Relaxed structures from a DFT study of Al on In's site at the inversion domain boundary of the type IDB* on (10-10) in InN (P63mc)

They can include metastable forms and reference structures, such as a clean host or a free molecule. Learned potentials proposed many of the starting structures, and made any amorphous part.

A guest at one site (AlIn143N144), relaxed in r2SCAN:
288
Lattice="10.6427 0 0 0 11.4441 0 0 0 36.9844" pbc="T T T"
In 3.549 -0.001 0.978
In 7.095 0 0.984
In 10.641 -0.001 0.978
N -0.001 3.548 0.988
N 3.548 3.548 0.988
N 7.095 3.546 1.009
In 0 5.719 0.985
In 3.547 5.719 0.985
In 7.095 5.718 0.994
N -0.001 9.271 0.979
N 3.548 9.271 0.979
N 7.095 9.271 0.985
N 1.774 0.685 2
N 5.321 0.689 2.005
N 8.87 0.689 2.005
In 1.774 2.856 2.013
In 5.312 2.859 2.032
In 8.878 2.859 2.032
N 1.774 6.41 2.01
N 5.318 6.405 2.017
N 8.872 6.405 2.017
In 1.774 8.58 2.002
In 5.319 8.577 2.006
In 8.871 8.577 2.006
In 1.774 11.436 4.048
N 5.298 3.544 4.096
N 8.892 3.544 4.096
N 1.774 3.555 4.056
In 1.774 5.724 4.061
In 5.314 5.718 4.071
In 8.876 5.718 4.071
N 1.774 9.261 4.055
N 5.314 9.266 4.056
N 8.876 9.266 4.055
In 5.317 11.441 4.054
In 8.873 11.441 4.054
N 0.003 0.693 5.06
N 3.545 0.693 5.06
N 7.095 0.682 5.068
In 7.095 2.849 5.078
In 0.035 2.857 5.121
In 3.512 2.857 5.121
N 0.005 6.391 5.108
N 3.543 6.392 5.108
N 7.095 6.408 5.077
In 0.003 8.567 5.08
In 3.545 8.567 5.08
In 7.095 8.575 5.063
In 0.016 0.042 7.122
In 3.532 0.042 7.122
In 7.095 0.001 7.126
N 7.095 3.557 7.128
In 7.095 5.726 7.134
N 0.008 9.321 7.114
N 3.539 9.321 7.114
N 7.095 9.275 7.114
N 0.186 3.476 7.229
N 3.361 3.476 7.229
In 0.038 5.661 7.161
In 3.509 5.661 7.161
N 1.774 0.878 8.04
N 5.32 0.689 8.102
N 8.87 0.689 8.102
Al 1.774 2.812 8.106
In 5.277 2.894 8.099
In 8.913 2.894 8.099
N 1.774 6.437 8.121
N 5.301 6.384 8.107
N 8.89 6.384 8.107
In 1.774 8.616 8.101
In 5.308 8.605 8.096
In 8.882 8.605 8.096
N 1.774 2.961 10.035
In 1.774 0.739 10.205
In 5.326 0.682 10.261
In 8.865 0.682 10.261
N 5.321 2.887 10.255
N 8.869 2.887 10.255
In 1.774 6.41 10.272
In 5.317 6.397 10.27
In 8.873 6.397 10.27
N 1.774 8.617 10.26
N 5.316 8.604 10.257
N 8.874 8.604 10.257
N 0.022 0.027 11.231
N 3.525 0.027 11.231
In 0.033 3.561 11.179
In 3.515 3.561 11.178
In 7.095 3.564 11.237
In 0.005 9.301 11.24
In 3.543 9.301 11.24
In 7.095 9.276 11.241
N 0.005 5.723 11.264
N 3.543 5.723 11.264
N 7.095 5.729 11.265
N 7.095 11.442 11.26
In 0.008 0.715 13.29
In 3.54 0.715 13.29
In 7.095 0.71 13.306
N 0.017 2.883 13.251
N 3.531 2.883 13.251
N 7.095 2.877 13.294
In 0.001 6.434 13.307
In 3.547 6.434 13.307
In 7.095 6.431 13.314
N 0.001 8.605 13.295
N 3.547 8.605 13.295
N 7.095 8.599 13.302
N 1.774 0.017 14.318
N 5.314 0.018 14.313
N 8.877 0.018 14.313
In 1.774 3.57 14.305
In 5.309 3.563 14.295
In 8.882 3.563 14.295
N 1.774 5.741 14.327
N 5.318 5.735 14.324
N 8.872 5.735 14.324
In 1.774 9.289 14.321
In 5.32 9.289 14.32
In 8.871 9.289 14.32
In 1.774 0.706 16.368
In 5.318 0.706 16.366
In 8.872 0.706 16.366
N 1.774 2.878 16.358
N 5.316 2.878 16.352
N 8.875 2.878 16.352
In 1.774 6.428 16.376
In 5.321 6.425 16.373
In 8.87 6.425 16.373
N 1.774 8.599 16.372
N 5.321 8.598 16.37
N 8.87 8.598 16.37
N 0.001 0.015 17.394
N 3.547 0.015 17.395
N 7.095 0.016 17.388
In 0.001 3.564 17.389
In 3.547 3.564 17.389
In 7.095 3.562 17.378
N 0 5.736 17.399
N 3.548 5.736 17.399
N 7.095 5.734 17.395
In 0 9.287 17.397
In 3.548 9.287 17.397
In 7.095 9.287 17.395
In 0 0.701 19.446
In 3.548 0.701 19.446
In 7.095 0.702 19.441
N 0.001 2.873 19.44
N 3.548 2.873 19.44
N 7.095 2.874 19.432
In 0 6.423 19.449
In 3.548 6.423 19.449
In 7.095 6.422 19.446
N 0 8.595 19.447
N 3.548 8.595 19.447
N 7.095 8.594 19.444
N 1.774 0.011 20.472
N 5.323 0.012 20.47
N 8.868 0.012 20.47
In 1.774 3.561 20.468
In 5.323 3.561 20.465
In 8.868 3.561 20.465
N 1.774 5.733 20.474
N 5.322 5.732 20.473
N 8.868 5.732 20.473
In 1.774 9.284 20.472
In 5.322 9.284 20.471
In 8.869 9.284 20.471
In 1.774 0.697 22.525
In 5.322 0.697 22.523
In 8.869 0.697 22.523
N 1.774 2.869 22.519
N 5.322 2.869 22.517
N 8.869 2.869 22.517
In 1.774 6.418 22.527
In 5.322 6.418 22.526
In 8.869 6.418 22.526
N 1.774 8.591 22.522
N 5.322 8.591 22.521
N 8.869 8.591 22.521
N 0 0.009 23.548
N 3.548 0.009 23.548
N 7.095 0.008 23.549
In 0 3.562 23.54
In 3.548 3.562 23.54
In 7.095 3.562 23.54
In 0 9.284 23.542
In 3.548 9.284 23.542
In 7.095 9.284 23.542
N 0 5.73 23.55
N 3.548 5.73 23.55
N 7.095 5.73 23.55
In 0 0.691 25.608
In 3.548 0.691 25.608
In 7.095 0.691 25.608
N 0 2.858 25.591
N 3.548 2.858 25.591
N 7.095 2.858 25.591
In 0 6.413 25.61
In 3.548 6.413 25.61
In 7.095 6.413 25.61
N 0 8.579 25.593
N 3.548 8.579 25.592
N 7.095 8.579 25.592
N 1.774 0.017 26.603
N 5.322 0.016 26.603
N 8.869 0.016 26.603
In 1.774 3.53 26.597
In 5.322 3.53 26.597
In 8.869 3.53 26.597
N 1.774 5.738 26.605
N 5.322 5.738 26.604
N 8.869 5.738 26.604
In 1.774 9.253 26.597
In 5.322 9.253 26.597
In 8.869 9.253 26.597
In 1.774 0.032 28.766
In 5.321 0.032 28.766
In 8.869 0.032 28.766
N 1.774 3.545 28.761
N 5.322 3.546 28.76
N 8.869 3.546 28.76
In 1.774 5.753 28.768
In 5.322 5.753 28.767
In 8.869 5.753 28.767
N 1.774 9.268 28.759
N 5.321 9.268 28.759
N 8.869 9.268 28.759
N 0 0.705 29.77
N 3.548 0.705 29.77
N 7.095 0.705 29.77
In 0 2.871 29.756
In 3.548 2.871 29.756
In 7.095 2.871 29.756
N 0 6.427 29.772
N 3.548 6.427 29.772
N 7.095 6.427 29.772
In 0 8.593 29.754
In 3.548 8.593 29.754
In 7.095 8.593 29.754
In 0 0.001 31.821
In 3.548 0.001 31.821
In 7.095 0.001 31.821
N 3.549 3.554 31.817
N 7.095 3.554 31.816
N 10.642 3.554 31.817
In -0.001 5.722 31.823
In 3.548 5.722 31.823
In 7.095 5.722 31.823
N -0.001 9.276 31.813
N 3.548 9.276 31.813
N 7.095 9.276 31.813
N 1.774 0.694 32.84
N 5.322 0.694 32.841
N 8.868 0.694 32.841
In 1.774 2.866 32.841
In 5.323 2.866 32.843
In 8.867 2.866 32.843
N 1.774 6.415 32.843
N 5.322 6.415 32.845
N 8.868 6.415 32.845
In 1.774 8.588 32.836
In 5.322 8.588 32.838
In 8.868 8.588 32.838
In 1.774 0.001 34.89
In 5.323 0.001 34.891
In 8.867 0.001 34.891
N 1.774 3.551 34.894
N 5.325 3.551 34.898
N 8.865 3.551 34.898
In 1.774 5.722 34.893
In 5.323 5.722 34.896
In 8.868 5.722 34.896
N 1.774 9.274 34.888
N 5.323 9.273 34.89
N 8.867 9.273 34.89
N 0 0.69 35.914
N 3.548 0.69 35.914
N 7.095 0.691 35.919
In 3.549 2.861 35.921
In 7.095 2.863 35.934
In 10.642 2.861 35.921
N 0 6.411 35.919
N 3.548 6.411 35.919
N 7.095 6.41 35.927
In 0 8.583 35.914
In 3.548 8.583 35.913
In 7.095 8.583 35.918

A guest at one site (AlIn143N144), relaxed in r2SCAN:
288
Lattice="10.6427 0 0 0 11.4441 0 0 0 36.9844" pbc="T T T"
In 0 0.013 0.996
In 3.536 0.017 1.006
In 7.107 0.017 1.006
N 0 3.566 0.979
N 3.543 3.564 0.985
N 7.1 3.564 0.985
In 0 5.738 0.979
In 3.545 5.737 0.983
In 7.098 5.737 0.983
N 0 9.287 0.983
N 3.543 9.29 0.986
N 7.1 9.29 0.986
N 1.759 0.703 2.05
N 5.321 0.704 2.012
N 8.884 0.703 2.05
In 1.768 2.875 2.01
In 5.321 2.874 2.001
In 8.874 2.875 2.01
N 1.772 6.426 2.008
N 5.321 6.43 1.999
N 8.871 6.426 2.008
In 1.77 8.598 2.014
In 5.321 8.601 2.003
In 8.872 8.598 2.014
N 5.321 3.575 4.047
In 5.321 5.746 4.05
In 1.748 0.021 4.112
In 5.321 0.017 4.064
In 8.895 0.021 4.112
N 1.753 3.561 4.062
N 8.889 3.561 4.062
In 1.759 5.741 4.06
In 8.883 5.741 4.06
N 1.773 9.297 4.059
N 5.321 9.289 4.054
N 8.87 9.297 4.059
N 3.547 0.717 5.074
N 7.096 0.717 5.074
In 0 2.823 5.093
In 3.547 2.881 5.058
In 7.096 2.881 5.058
N 3.543 6.425 5.068
N 7.099 6.425 5.068
N 0 6.474 5.077
In 0 8.646 5.101
In 3.546 8.594 5.069
In 7.097 8.594 5.069
N 0 0.636 5.282
Al 0 0.004 7.119
In 3.504 0.029 7.123
In 7.138 0.029 7.123
N 0 3.608 7.103
N 3.53 3.569 7.114
N 7.112 3.569 7.114
In 3.532 5.744 7.126
In 7.11 5.744 7.126
In 0 5.756 7.119
N 3.547 9.311 7.114
N 7.096 9.311 7.114
N 0 9.519 7.111
N 1.595 0.617 8.006
N 9.047 0.617 8.005
N 5.321 0.692 8.088
In 1.744 2.846 8.068
In 8.898 2.846 8.068
In 5.321 2.903 8.095
N 5.321 6.41 8.099
N 1.763 6.479 8.087
N 8.879 6.479 8.087
In 5.321 8.624 8.103
In 1.743 8.693 8.097
In 8.9 8.693 8.097
In 1.744 0.626 10.198
In 8.899 0.625 10.198
N 1.772 2.832 10.225
N 8.87 2.832 10.225
In 1.77 6.412 10.245
In 8.873 6.412 10.245
In 5.321 0.67 10.251
N 5.321 2.877 10.253
In 5.321 6.38 10.259
N 1.768 8.615 10.258
N 5.321 8.587 10.263
N 8.875 8.615 10.258
In 0 3.531 11.216
In 3.533 3.538 11.225
In 7.11 3.538 11.225
N 0 5.703 11.24
N 3.536 5.707 11.246
N 7.107 5.707 11.246
In 3.549 9.271 11.245
In 7.094 9.271 11.245
N 3.531 11.437 11.222
N 7.112 11.437 11.222
In 0 9.269 11.267
N 0 11.427 11.261
In 0 0.697 13.3
In 3.539 0.691 13.282
In 7.104 0.691 13.282
N 0 2.865 13.283
N 3.544 2.858 13.286
N 7.099 2.858 13.286
In 0 6.4 13.298
In 3.545 6.41 13.299
In 7.098 6.41 13.299
N 0 8.569 13.312
N 3.546 8.579 13.299
N 7.097 8.579 13.299
N 5.321 -0.001 14.298
In 1.773 3.545 14.315
In 5.321 3.543 14.306
In 8.87 3.545 14.315
N 1.774 5.716 14.322
N 5.321 5.716 14.315
N 8.869 5.716 14.322
In 1.774 9.267 14.325
In 5.321 9.269 14.318
In 8.869 9.267 14.325
N 1.774 11.44 14.317
N 8.869 11.44 14.317
In 1.775 0.687 16.368
In 5.322 0.687 16.356
In 8.868 0.687 16.368
N 1.773 2.858 16.367
N 5.322 2.858 16.36
N 8.87 2.858 16.367
In 1.774 6.408 16.372
In 5.322 6.408 16.367
In 8.869 6.408 16.372
N 1.775 8.58 16.376
N 5.322 8.58 16.369
N 8.868 8.58 16.376
In 0 3.547 17.394
In 3.549 3.547 17.391
In 7.094 3.547 17.391
N 0 5.719 17.398
N 3.549 5.719 17.395
N 7.094 5.719 17.395
In 0 9.27 17.399
In 3.549 9.27 17.397
In 7.094 9.27 17.397
N 0 11.442 17.395
N 3.551 11.442 17.391
N 7.092 11.442 17.391
In 0 0.687 19.446
In 3.549 0.687 19.443
In 7.094 0.687 19.443
N 0 2.859 19.445
N 3.548 2.859 19.443
N 7.095 2.859 19.443
In 0 6.409 19.448
In 3.548 6.409 19.446
In 7.095 6.409 19.446
N 0 8.581 19.449
N 3.548 8.581 19.448
N 7.095 8.581 19.448
N 1.775 -0.001 20.472
N 5.322 -0.001 20.473
N 8.868 -0.001 20.472
In 1.775 3.549 20.47
In 5.322 3.549 20.47
In 8.868 3.549 20.47
N 1.775 5.721 20.474
N 5.322 5.721 20.474
N 8.868 5.721 20.474
In 1.775 9.272 20.473
In 5.322 9.272 20.473
In 8.869 9.272 20.473
In 1.774 0.688 22.525
In 5.322 0.688 22.525
In 8.869 0.688 22.525
N 1.774 2.86 22.522
N 5.322 2.86 22.522
N 8.869 2.86 22.522
In 1.774 6.41 22.525
In 5.322 6.41 22.526
In 8.869 6.41 22.525
N 1.774 8.582 22.524
N 5.322 8.582 22.524
N 8.869 8.582 22.524
In 0 3.555 23.542
In 3.548 3.555 23.542
In 7.095 3.555 23.542
In 0 9.277 23.543
In 3.548 9.277 23.544
In 7.095 9.277 23.544
N 0 0.002 23.55
N 3.548 0.001 23.551
N 7.095 0.001 23.551
N 0 5.723 23.551
N 3.548 5.723 23.551
N 7.095 5.723 23.551
In 0 0.688 25.61
In 3.548 0.688 25.61
In 7.095 0.688 25.61
N 0 2.854 25.594
N 3.548 2.854 25.594
N 7.095 2.854 25.594
In 0 6.41 25.609
In 3.548 6.41 25.609
In 7.095 6.41 25.609
N 0 8.576 25.596
N 3.548 8.576 25.596
N 7.095 8.576 25.596
N 1.774 0.015 26.606
N 5.322 0.015 26.606
N 8.869 0.015 26.606
In 1.774 3.528 26.598
In 5.322 3.528 26.598
In 8.869 3.528 26.598
N 1.774 5.736 26.604
N 5.322 5.736 26.604
N 8.869 5.736 26.604
In 1.774 9.251 26.6
In 5.322 9.251 26.6
In 8.869 9.251 26.6
In 1.774 0.034 28.769
In 5.321 0.033 28.769
In 8.868 0.034 28.769
N 1.774 3.548 28.761
N 5.321 3.548 28.761
N 8.869 3.548 28.761
In 1.774 5.756 28.767
In 5.321 5.756 28.767
In 8.869 5.756 28.767
N 1.774 9.27 28.763
N 5.321 9.27 28.762
N 8.869 9.27 28.763
N 0 0.708 29.773
N 3.548 0.708 29.775
N 7.095 0.708 29.775
In 0 2.874 29.756
In 3.548 2.874 29.757
In 7.095 2.874 29.757
N 0 6.43 29.77
N 3.548 6.431 29.771
N 7.095 6.431 29.771
In 0 8.597 29.757
In 3.548 8.597 29.758
In 7.095 8.597 29.758
In 0 0.007 31.826
In 3.549 0.008 31.828
In 7.094 0.008 31.828
N 0 3.561 31.814
N 3.549 3.561 31.815
N 7.094 3.561 31.815
In 0 5.729 31.821
In 3.548 5.729 31.822
In 7.094 5.729 31.822
N 0 9.283 31.815
N 3.548 9.283 31.816
N 7.094 9.283 31.816
N 1.774 0.702 32.847
N 8.869 0.702 32.847
In 1.774 2.874 32.839
In 5.321 2.874 32.843
In 8.869 2.874 32.839
N 1.774 6.424 32.84
N 5.321 6.425 32.843
N 8.869 6.424 32.84
In 1.774 8.597 32.84
In 5.321 8.598 32.844
In 8.869 8.597 32.84
N 5.321 0.701 32.854
In 1.773 0.012 34.899
In 5.321 0.014 34.91
In 8.869 0.012 34.899
N 1.774 3.563 34.89
N 5.321 3.562 34.895
N 8.869 3.563 34.89
In 1.774 5.735 34.891
In 5.321 5.735 34.894
In 8.869 5.735 34.891
N 1.774 9.286 34.891
N 5.321 9.287 34.896
N 8.869 9.286 34.891
N 0 0.702 35.929
N 3.543 0.702 35.935
N 7.1 0.702 35.935
In 0 2.874 35.916
In 3.545 2.874 35.919
In 7.097 2.874 35.919
N 0 6.426 35.914
N 3.546 6.426 35.917
N 7.096 6.426 35.917
In 0 8.597 35.918
In 3.546 8.599 35.92
In 7.097 8.599 35.92

A guest at one site (AlIn143N144), relaxed in r2SCAN:
288
Lattice="10.6427 0 0 0 11.4441 0 0 0 36.9844" pbc="T T T"
In -0.001 0.001 0.976
In 3.541 0.005 0.986
In 7.101 0.005 0.986
N -0.001 3.566 0.982
N 3.524 3.553 1.021
N 7.117 3.553 1.021
In -0.001 5.735 0.981
In 3.541 5.727 0.991
In 7.101 5.727 0.991
N -0.001 9.272 0.98
N 3.541 9.276 0.982
N 7.1 9.276 0.982
N 1.767 0.701 1.999
N 5.321 0.693 1.998
N 8.874 0.701 1.999
In 5.321 2.862 2.01
N 1.77 6.409 2.025
N 5.321 6.417 2
N 8.872 6.409 2.025
In 1.77 8.588 2.015
In 5.321 8.588 1.997
In 8.871 8.588 2.015
In 1.739 2.868 2.05
In 8.902 2.868 2.05
In 5.321 0.006 4.047
In 5.321 5.728 4.049
N 1.762 9.327 4.05
N 5.321 9.275 4.047
N 8.879 9.327 4.05
In 1.743 0.062 4.062
In 8.898 0.062 4.062
N 5.321 3.553 4.061
In 1.743 5.675 4.065
In 8.899 5.675 4.065
N 1.596 3.482 4.151
N 9.045 3.483 4.151
In 3.533 8.582 5.045
In 7.109 8.582 5.045
N 3.546 0.703 5.058
N 7.095 0.703 5.058
N -0.001 0.92 5.055
Al -0.001 2.853 5.054
In 3.506 2.868 5.054
In 7.136 2.868 5.054
N -0.001 6.443 5.062
N 3.529 6.405 5.051
N 7.113 6.405 5.051
In -0.001 8.591 5.051
N -0.001 3.492 6.882
In 3.548 0.004 7.109
In 7.094 0.004 7.109
In -0.001 0.059 7.07
N 3.546 3.574 7.096
N 7.095 3.574 7.096
In -0.001 5.679 7.08
In 3.544 5.736 7.116
In 7.098 5.736 7.116
N -0.001 9.333 7.083
N 3.542 9.281 7.096
N 7.099 9.282 7.096
In 1.746 2.887 8.032
In 8.896 2.887 8.032
N 1.773 0.687 8.087
N 5.321 0.68 8.098
N 8.869 0.687 8.087
In 5.321 2.889 8.084
N 1.752 6.396 8.09
N 5.321 6.412 8.1
N 8.89 6.396 8.09
In 1.758 8.615 8.084
In 5.321 8.617 8.093
In 8.884 8.615 8.084
In 1.77 0.685 10.244
In 8.872 0.685 10.243
N 1.761 2.895 10.205
N 5.321 2.878 10.245
N 8.881 2.895 10.205
N 1.771 8.598 10.245
N 8.871 8.598 10.245
In 5.321 0.671 10.258
In 1.768 6.391 10.253
In 5.321 6.397 10.262
In 8.873 6.391 10.253
N 5.321 8.604 10.255
In -0.001 3.556 11.232
In 3.538 3.554 11.22
In 7.104 3.554 11.22
In -0.001 9.28 11.238
In 3.542 9.279 11.238
In 7.1 9.279 11.238
N -0.001 0.004 11.251
N 3.539 0.002 11.252
N 7.102 0.002 11.252
N -0.001 5.72 11.262
N 3.544 5.719 11.254
N 7.098 5.719 11.254
In -0.001 0.7 13.304
In 3.545 0.703 13.303
In 7.097 0.703 13.303
N 0 2.869 13.29
N 3.542 2.871 13.283
N 7.099 2.871 13.283
In -0.001 6.426 13.309
In 3.545 6.423 13.305
In 7.096 6.423 13.305
N 0 8.595 13.297
N 3.546 8.592 13.296
N 7.096 8.592 13.296
N 1.773 0.008 14.325
N 5.321 0.008 14.32
N 8.869 0.008 14.325
In 1.773 3.557 14.317
In 5.321 3.556 14.307
In 8.869 3.557 14.317
N 1.773 5.729 14.326
N 5.321 5.728 14.321
N 8.869 5.729 14.326
In 1.773 9.279 14.323
In 5.321 9.279 14.319
In 8.868 9.279 14.323
In 1.773 0.698 16.375
In 5.321 0.698 16.372
In 8.869 0.698 16.375
N 1.773 2.869 16.369
N 5.321 2.87 16.362
N 8.869 2.869 16.369
In 1.774 6.419 16.377
In 5.321 6.418 16.373
In 8.868 6.419 16.377
N 1.773 8.591 16.374
N 5.321 8.59 16.371
N 8.869 8.591 16.374
N 0 0.007 17.401
N 3.548 0.007 17.399
N 7.094 0.007 17.399
In 0 3.557 17.397
In 3.549 3.557 17.395
In 7.093 3.557 17.395
N 0 5.729 17.402
N 3.548 5.729 17.4
N 7.094 5.729 17.4
In 0 9.279 17.4
In 3.548 9.279 17.399
In 7.094 9.279 17.399
In 3.548 0.696 19.45
In 7.094 0.696 19.45
N 0 2.867 19.448
N 3.548 2.867 19.446
N 7.094 2.867 19.446
N 3.548 8.589 19.449
N 7.095 8.589 19.449
In 0 0.696 19.451
In 0 6.417 19.452
In 3.548 6.417 19.451
In 7.094 6.417 19.451
N 0 8.589 19.45
N 1.774 0.006 20.477
N 5.321 0.006 20.477
N 8.868 0.006 20.477
In 1.774 3.556 20.474
In 5.321 3.557 20.474
In 8.868 3.556 20.474
N 1.774 5.728 20.478
N 5.321 5.728 20.478
N 8.868 5.728 20.478
In 1.774 9.279 20.475
In 5.321 9.279 20.475
In 8.868 9.279 20.475
In 1.774 0.693 22.529
In 5.321 0.693 22.529
In 8.869 0.693 22.529
N 1.774 2.866 22.525
N 5.321 2.865 22.525
N 8.869 2.866 22.525
In 1.774 6.415 22.53
In 5.321 6.415 22.53
In 8.869 6.415 22.53
N 1.774 8.587 22.526
N 5.321 8.587 22.526
N 8.869 8.587 22.526
In 0 3.559 23.546
In 3.547 3.559 23.546
In 7.095 3.559 23.546
In 0 9.281 23.546
In 3.547 9.281 23.546
In 7.095 9.281 23.546
N 0 0.006 23.554
N 3.547 0.005 23.554
N 7.095 0.005 23.554
N 0 5.727 23.555
N 3.547 5.727 23.555
N 7.095 5.727 23.555
In 0 0.69 25.613
In 3.547 0.69 25.613
In 7.095 0.69 25.613
N 0 2.856 25.599
N 3.547 2.856 25.598
N 7.095 2.856 25.598
In 0 6.411 25.614
In 3.547 6.411 25.614
In 7.095 6.411 25.614
N 0 8.578 25.598
N 3.547 8.578 25.597
N 7.095 8.578 25.597
N 1.774 0.016 26.608
N 5.321 0.016 26.607
N 8.869 0.016 26.608
In 1.774 3.529 26.604
In 5.321 3.529 26.603
In 8.868 3.529 26.604
N 1.774 5.737 26.609
N 5.321 5.737 26.609
N 8.869 5.737 26.609
In 1.774 9.252 26.601
In 5.321 9.252 26.601
In 8.869 9.252 26.601
In 1.774 0.033 28.77
In 5.321 0.033 28.77
In 8.868 0.033 28.77
N 1.775 3.547 28.767
N 5.321 3.547 28.766
N 8.867 3.547 28.767
In 1.774 5.754 28.772
In 5.321 5.755 28.771
In 8.868 5.755 28.772
N 1.774 9.269 28.764
N 5.321 9.269 28.763
N 8.868 9.269 28.764
N 0 0.707 29.773
N 3.548 0.707 29.775
N 7.094 0.707 29.775
In 0 2.873 29.761
In 3.549 2.873 29.764
In 7.093 2.873 29.764
N 0 6.429 29.774
N 3.548 6.428 29.776
N 7.094 6.428 29.776
In 0 8.595 29.757
In 3.548 8.595 29.758
In 7.094 8.595 29.758
In 0 0.004 31.824
In 3.549 0.004 31.826
In 7.093 0.004 31.826
N 0 3.557 31.821
N 3.551 3.557 31.825
N 7.091 3.557 31.825
In 0 5.725 31.825
In 3.549 5.725 31.828
In 7.093 5.725 31.828
N 0 9.28 31.815
N 3.549 9.279 31.817
N 7.093 9.279 31.817
N 1.774 0.698 32.842
N 5.321 0.698 32.849
N 8.868 0.698 32.842
In 1.774 2.87 32.846
In 8.867 2.87 32.846
N 1.773 6.419 32.844
N 8.868 6.419 32.844
In 1.774 8.592 32.839
In 5.321 8.591 32.844
In 8.868 8.592 32.839
In 5.321 2.87 32.859
N 5.321 6.418 32.851
In 1.775 0.007 34.892
In 5.321 0.008 34.9
In 8.867 0.007 34.892
N 1.774 3.556 34.899
N 5.321 3.553 34.92
N 8.867 3.556 34.899
In 1.773 5.727 34.894
In 5.321 5.726 34.903
In 8.869 5.727 34.894
N 1.774 9.28 34.89
N 5.321 9.279 34.896
N 8.868 9.28 34.89
N -0.001 0.695 35.914
N 3.545 0.697 35.921
N 7.097 0.697 35.922
In -0.001 2.866 35.924
In 3.538 2.868 35.943
In 7.103 2.868 35.943
N -0.001 6.42 35.916
N 3.544 6.415 35.924
N 7.097 6.415 35.924
In -0.001 8.59 35.913
In 3.545 8.588 35.918
In 7.097 8.588 35.918
